Relaxed structures from a DFT study of these cases:
- interstitial F in RhAl (Pm-3m)
- a neutral Al vacancy in RhAl (Pm-3m)
- F trapped at a vacancy of Al in RhAl (Pm-3m)
- a neutral Rh vacancy in RhAl (Pm-3m)
- F trapped at a vacancy of Rh in RhAl (Pm-3m)
- F migration by the interstitial mechanism in RhAl (Pm-3m)

They can include metastable forms, forms that only their symmetry keeps from distorting, and reference structures, such as a clean host or a free molecule. Many lattices were held, and may come from another functional. Learned potentials proposed many of the starting structures, and made any amorphous part.

A supercell (54 Al, 1 F and 54 Rh atoms), relaxed in r2SCAN:
109
Lattice="8.9405 0 8.9405 0 8.9405 8.9405 0 -8.9405 8.9405" pbc="T T T"
Al 1.49 -1.499 4.442
Al 1.488 1.488 4.746
Rh 0 -5.961 5.962
Rh 0.002 -2.983 5.961
Rh 2.978 -2.984 5.962
Rh 2.994 -0.014 5.966
Al 1.49 -1.492 7.448
Al 4.472 1.49 7.448
Al 1.49 4.472 7.448
Al 1.49 -4.469 7.452
Al 4.473 -1.493 7.458
Al 1.49 1.49 7.486
Rh 0.002 -2.976 8.939
Rh 2.978 -2.977 8.939
Rh 0.001 0 8.939
Rh 2.98 0 8.938
Rh 5.957 0.002 8.939
Rh 0.001 2.979 8.938
Rh 2.98 2.979 8.938
Rh 5.956 2.978 8.939
Rh 0.002 5.957 8.94
Rh 2.979 5.956 8.94
Al 1.486 -7.455 10.147
Al 4.507 -4.434 10.415
Al 1.49 -1.479 10.429
Al 4.463 -1.482 10.429
Al 7.417 -1.523 10.415
Al 1.49 1.49 10.431
Al 4.459 1.49 10.428
Al 1.49 4.459 10.429
Al 4.462 4.462 10.429
Al 1.491 -4.462 10.459
Al 7.441 1.49 10.457
Al 1.49 7.442 10.458
F 1.505 -7.437 11.915
Rh 3.167 -5.776 11.922
Rh 5.962 -2.978 11.921
Rh 0.001 -2.92 11.92
Rh 2.98 -2.917 11.92
Rh 8.764 -0.175 11.921
Rh 0.013 0.013 11.92
Rh 2.967 0.014 11.92
Rh 5.9 0.002 11.921
Rh 0.014 2.967 11.921
Rh 2.966 2.966 11.921
Rh 5.898 2.979 11.92
Rh 8.757 3.157 11.921
Rh 0.002 5.9 11.921
Rh 2.979 5.898 11.921
Rh 5.96 5.96 11.92
Rh 3.158 8.758 11.92
Al 4.48 -7.451 13.383
Al 1.491 -4.462 13.382
Al 7.459 -4.478 13.412
Al 4.507 -4.433 13.427
Al 1.49 -1.479 13.412
Al 4.463 -1.482 13.412
Al 7.418 -1.522 13.425
Al 1.49 1.49 13.41
Al 4.459 1.49 13.412
Al 7.441 1.49 13.384
Al 1.49 4.459 13.412
Al 4.462 4.462 13.412
Al 7.416 4.504 13.425
Al 4.505 7.415 13.426
Rh 5.964 -5.962 14.901
Rh 2.994 -5.947 14.907
Rh 0.002 -2.977 14.901
Rh 2.979 -2.977 14.901
Rh 5.961 -2.979 14.907
Rh 0 0 14.902
Rh 2.98 0 14.902
Rh 5.957 0.002 14.902
Rh 8.927 -0.014 14.909
Rh 2.98 2.98 14.903
Rh 5.957 2.978 14.902
Rh 8.927 2.994 14.908
Rh 5.96 5.959 14.907
Al 7.448 -7.45 16.392
Al 4.473 -4.468 16.398
Al 7.448 -4.468 16.382
Al 1.49 -1.493 16.392
Al 4.473 -1.493 16.382
Al 7.448 -1.492 16.399
Al 1.49 1.49 16.353
Al 4.472 1.49 16.393
Al 7.449 1.49 16.389
Al 4.473 4.472 16.383
Al 7.448 4.473 16.399
Al 7.448 7.447 16.381
Rh 8.926 -5.946 17.873
Rh 5.96 -2.981 17.874
Rh 2.995 -0.014 17.873
Rh 5.964 0.002 17.88
Rh 2.994 2.994 17.875
Rh 5.964 2.978 17.88
Rh 5.961 5.961 17.874
Rh 8.925 8.925 17.87
Al 7.416 -4.437 19.356
Al 4.505 -1.525 19.356
Al 7.458 -1.483 19.369
Al 4.479 1.49 19.399
Al 7.461 1.49 19.369
Al 7.459 4.463 19.369
Rh 6.021 0 20.861
Rh 6.023 2.979 20.861
Al 7.458 -1.483 22.352
Al 7.461 1.49 22.352
Rh 5.964 0.002 23.842

A supercell (53 Al, 1 F and 54 Rh atoms), relaxed in r2SCAN:
108
Lattice="8.9405 0 8.9405 0 8.9405 8.9405 0 -8.9405 8.9405" pbc="T T T"
Al 1.49 -1.442 4.47
F 1.485 1.478 4.475
Rh 0.004 -2.998 5.958
Rh 3.016 -0.037 6.002
Al 1.491 -4.471 7.45
Al 1.491 -1.485 7.445
Al 4.46 -1.479 7.44
Al 1.49 1.49 7.407
Al 4.465 1.49 7.444
Al 1.491 4.464 7.444
Rh 0.004 -5.964 8.921
Rh 0.001 -2.981 8.941
Rh 2.982 -2.98 8.941
Rh 5.961 -2.98 8.941
Rh 5.961 -0.001 8.941
Rh 5.961 2.98 8.941
Rh 0 5.96 8.941
Rh 2.981 5.96 8.941
Rh 0.004 0.003 8.962
Rh 2.978 0.003 8.962
Rh 0.004 2.977 8.962
Rh 2.978 2.977 8.961
Al 1.491 -4.477 10.438
Al 4.46 -4.482 10.443
Al 1.491 -1.49 10.433
Al 4.471 -1.49 10.434
Al 7.462 -1.479 10.442
Al 1.491 1.49 10.434
Al 4.471 1.49 10.433
Al 7.457 1.489 10.438
Al 1.491 4.47 10.433
Al 4.471 4.47 10.434
Al 1.491 7.456 10.438
Al 1.491 -7.45 10.476
Rh 3.016 -5.926 11.882
Rh 0.004 -2.963 11.925
Rh 2.977 -2.963 11.925
Rh 5.961 -2.981 11.922
Rh 0.005 0.004 11.927
Rh 2.977 0.004 11.927
Rh 5.943 0.003 11.925
Rh 8.905 -0.035 11.88
Rh 0.005 2.975 11.927
Rh 2.977 2.976 11.927
Rh 5.944 2.977 11.924
Rh 0.004 5.942 11.924
Rh 2.978 5.943 11.924
Rh 5.961 5.96 11.922
Al 4.42 -7.451 13.411
Al 1.491 -4.52 13.411
Al 4.461 -4.48 13.411
Al 7.452 -4.471 13.412
Al 1.491 -1.491 13.411
Al 4.471 -1.49 13.411
Al 7.46 -1.481 13.411
Al 1.491 1.49 13.411
Al 4.472 1.49 13.411
Al 7.5 1.491 13.412
Al 1.491 4.47 13.411
Al 4.471 4.469 13.411
Al 7.46 4.461 13.411
Al 4.462 7.459 13.411
Rh 5.979 -5.964 14.898
Rh 3.015 -5.925 14.94
Rh 0.004 -2.963 14.898
Rh 2.977 -2.962 14.898
Rh 5.961 -2.981 14.901
Rh 0.005 0.004 14.896
Rh 2.977 0.004 14.896
Rh 5.944 0.003 14.898
Rh 8.906 -0.038 14.943
Rh 0.005 2.976 14.896
Rh 2.977 2.976 14.896
Rh 5.944 2.977 14.898
Rh 8.906 3.015 14.943
Rh 2.978 5.942 14.898
Rh 5.961 5.96 14.901
Al 7.452 -7.45 16.39
Al 4.46 -4.482 16.38
Al 7.452 -4.471 16.389
Al 1.491 -1.49 16.39
Al 4.471 -1.49 16.389
Al 7.462 -1.479 16.381
Al 1.491 1.49 16.39
Al 4.471 1.49 16.39
Al 7.458 1.49 16.384
Al 4.471 4.47 16.389
Al 7.462 4.459 16.381
Al 7.451 7.45 16.389
Rh 5.961 -2.981 17.881
Rh 0.004 0.003 17.861
Rh 2.978 0.003 17.861
Rh 5.961 -0.001 17.881
Rh 2.978 2.977 17.861
Rh 5.961 2.98 17.882
Al 7.463 -4.482 19.383
Al 4.46 -1.479 19.383
Al 7.451 -1.49 19.374
Al 4.465 1.49 19.378
Al 7.452 1.49 19.373
Al 7.451 4.47 19.374
Rh 8.908 -5.926 20.822
Rh 3.017 -0.036 20.82
Rh 5.979 0.004 20.865
Rh 5.978 2.977 20.865
Al 7.452 -1.489 22.352
Al 7.45 1.49 22.352
Rh 5.979 0.004 23.838

A supercell (53 Al, 1 F and 54 Rh atoms), relaxed in r2SCAN:
108
Lattice="8.9405 0 8.9405 0 8.9405 8.9405 0 -8.9405 8.9405" pbc="T T T"
Rh 0.005 -2.969 2.985
Al 1.49 -1.455 4.471
F 1.49 0.376 4.471
Rh 0.005 -2.969 5.957
Rh 2.976 -2.969 5.957
Rh 3 2.968 5.982
Rh 3.126 -0.013 6.11
Al 1.49 -4.461 7.446
Al 1.49 1.482 7.424
Al 1.49 4.447 7.434
Al 1.49 -1.465 7.454
Al 4.49 -1.496 7.471
Al 4.492 1.502 7.472
Rh 0.003 -5.96 8.923
Rh 0.003 -2.984 8.946
Rh 2.978 -2.984 8.946
Rh 5.96 -0.001 8.941
Rh 0.003 5.956 8.936
Rh 2.977 5.956 8.936
Rh 0.001 0.001 8.996
Rh 2.979 0.001 8.996
Rh 0.004 2.98 8.959
Rh 2.977 2.98 8.959
Al 1.49 -4.493 10.448
Al 1.49 -1.495 10.442
Al 4.463 -1.498 10.439
Al 7.431 -1.496 10.41
Al 1.49 1.491 10.439
Al 4.464 1.494 10.438
Al 7.429 1.502 10.409
Al 1.49 4.48 10.435
Al 4.466 4.473 10.437
Al 1.49 7.476 10.427
Al 1.49 -7.458 10.458
Al 4.451 -4.487 10.45
Rh 8.795 -0.013 11.772
Rh 3 -5.973 11.899
Rh 0.008 -2.984 11.929
Rh 2.972 -2.984 11.929
Rh 5.956 -2.984 11.924
Rh 0.012 0.001 11.934
Rh 2.968 0.001 11.934
Rh 5.908 0.001 11.922
Rh 0.006 2.988 11.928
Rh 2.974 2.988 11.928
Rh 5.944 2.979 11.925
Rh 8.921 2.968 11.899
Rh 2.976 5.972 11.925
Rh 5.965 5.957 11.924
Al 4.441 -7.46 13.411
Al 1.49 -4.569 13.411
Al 4.453 -4.494 13.411
Al 7.455 -4.46 13.411
Al 1.49 -1.501 13.411
Al 4.46 -1.495 13.411
Al 7.448 -1.463 13.411
Al 1.49 1.494 13.411
Al 4.463 1.491 13.411
Al 7.48 1.481 13.411
Al 7.467 4.446 13.411
Al 1.49 4.482 13.411
Al 4.466 4.48 13.411
Al 4.473 7.478 13.411
Rh 5.977 -5.961 14.897
Rh 0.008 -2.984 14.893
Rh 2.972 -2.984 14.893
Rh 5.956 -2.984 14.898
Rh 0.012 0.001 14.887
Rh 2.968 0.001 14.887
Rh 5.908 0.001 14.9
Rh 0.006 2.988 14.895
Rh 2.974 2.988 14.895
Rh 5.944 2.979 14.897
Rh 8.921 2.968 14.923
Rh 5.965 5.957 14.898
Rh 8.795 -0.013 15.05
Al 7.457 -7.447 16.384
Al 4.451 -4.487 16.372
Al 7.455 -4.467 16.385
Al 1.49 -1.495 16.38
Al 4.463 -1.498 16.383
Al 7.431 -1.496 16.412
Al 1.49 1.491 16.383
Al 4.464 1.494 16.384
Al 7.429 1.502 16.413
Al 4.466 4.473 16.385
Al 7.469 4.453 16.372
Al 7.458 7.442 16.383
Rh 0.001 0.001 17.826
Rh 2.979 0.001 17.826
Rh 5.96 -5.951 17.881
Rh 5.96 -2.991 17.881
Rh 5.96 0 17.881
Rh 2.977 2.98 17.863
Rh 5.96 2.989 17.881
Rh 5.96 5.949 17.881
Al 4.492 1.502 19.35
Al 7.469 -4.487 19.391
Al 4.49 -1.495 19.351
Al 7.458 -1.498 19.38
Al 7.457 1.494 19.378
Al 7.455 4.473 19.377
Rh 3.125 -0.013 20.712
Rh 6.013 0.001 20.862
Rh 5.977 2.979 20.865
Al 7.46 -1.495 22.351
Al 7.458 1.491 22.351
Rh 6.013 0.001 23.841

A supercell (54 Al, 1 F and 53 Rh atoms), relaxed in r2SCAN:
108
Lattice="8.9405 0 8.9405 0 8.9405 8.9405 0 -8.9405 8.9405" pbc="T T T"
F 0.474 0.003 0.497
Rh 2.946 0 2.946
Al 1.484 -1.481 4.467
Al 1.484 1.482 4.468
Rh 0.001 -2.981 5.959
Rh 2.978 -2.974 5.959
Rh 0.007 0.001 6.032
Rh 2.987 0 5.957
Rh 5.969 0 5.969
Rh 0.001 2.982 5.959
Rh 2.978 2.975 5.959
Al 1.489 -4.466 7.451
Al 1.492 -1.486 7.457
Al 4.475 -1.487 7.452
Al 1.492 1.487 7.457
Al 4.475 1.487 7.452
Al 1.489 4.467 7.451
Rh 2.984 -2.983 8.94
Rh 0.004 -2.946 8.944
Rh 2.966 0.001 8.943
Rh 5.926 0.001 8.944
Rh 0.004 2.947 8.944
Rh 2.984 2.984 8.94
Rh 0.019 0.001 8.96
Al 1.427 -7.497 10.364
Al 1.484 -4.474 10.424
Al 4.465 -4.477 10.423
Al 1.491 -1.488 10.432
Al 4.47 -1.489 10.428
Al 7.461 -1.463 10.402
Al 1.491 1.489 10.432
Al 4.47 1.49 10.428
Al 7.461 1.464 10.402
Al 1.484 4.475 10.424
Al 4.465 4.478 10.423
Al 1.426 7.498 10.364
Rh 2.972 -5.967 11.912
Rh -0.001 -2.983 11.924
Rh 2.976 -2.984 11.915
Rh 5.953 -2.986 11.92
Rh 8.935 -2.965 11.904
Rh 0.003 0.001 11.907
Rh 2.982 0.001 11.921
Rh 5.951 0.001 11.919
Rh -0.001 2.984 11.924
Rh 2.976 2.985 11.915
Rh 5.953 2.987 11.92
Rh 8.935 2.966 11.904
Rh 2.972 5.968 11.912
Rh 8.877 0 12.079
Al 4.466 -7.458 13.405
Al 1.484 -4.477 13.405
Al 4.468 -4.481 13.407
Al 7.454 -4.471 13.407
Al 1.488 -1.489 13.41
Al 4.469 -1.489 13.408
Al 7.439 -1.5 13.428
Al 1.488 1.49 13.41
Al 4.469 1.49 13.408
Al 7.439 1.501 13.428
Al 1.484 4.478 13.405
Al 4.468 4.482 13.407
Al 7.454 4.472 13.407
Al 4.466 7.459 13.405
Rh 5.965 -5.967 14.904
Rh 8.939 -5.961 14.902
Rh 2.98 -2.985 14.892
Rh 5.96 -2.986 14.901
Rh 0.004 0.001 14.869
Rh 2.98 0.001 14.892
Rh 5.963 0.001 14.902
Rh 2.98 2.986 14.892
Rh 5.96 2.987 14.901
Rh 5.965 5.969 14.904
Rh 8.939 5.962 14.902
Al 4.467 -4.471 16.394
Al 7.45 -4.466 16.39
Al 1.461 -1.46 16.403
Al 4.49 -1.5 16.378
Al 7.46 -1.488 16.399
Al 1.461 1.461 16.403
Al 4.489 1.501 16.378
Al 7.46 1.489 16.399
Al 4.467 4.472 16.394
Al 7.45 4.467 16.39
Al 7.512 -7.505 16.453
Al 7.512 7.506 16.453
Rh 3.139 0 17.819
Rh 5.963 -5.963 17.878
Rh 8.928 -5.892 17.867
Rh 2.963 -2.963 17.874
Rh 5.96 -2.981 17.881
Rh 6.031 0 17.887
Rh 2.963 2.964 17.874
Rh 5.96 2.982 17.881
Rh 8.928 5.893 17.867
Rh 5.963 5.964 17.878
Al 7.452 -4.467 19.369
Al 4.469 -1.482 19.366
Al 7.458 -1.486 19.374
Al 4.469 1.483 19.365
Al 7.458 1.487 19.374
Al 7.452 4.468 19.369
Rh 5.959 -2.974 20.858
Rh 5.959 0 20.866
Rh 5.959 2.975 20.858
Al 7.453 -1.486 22.356
Al 7.453 1.487 22.356
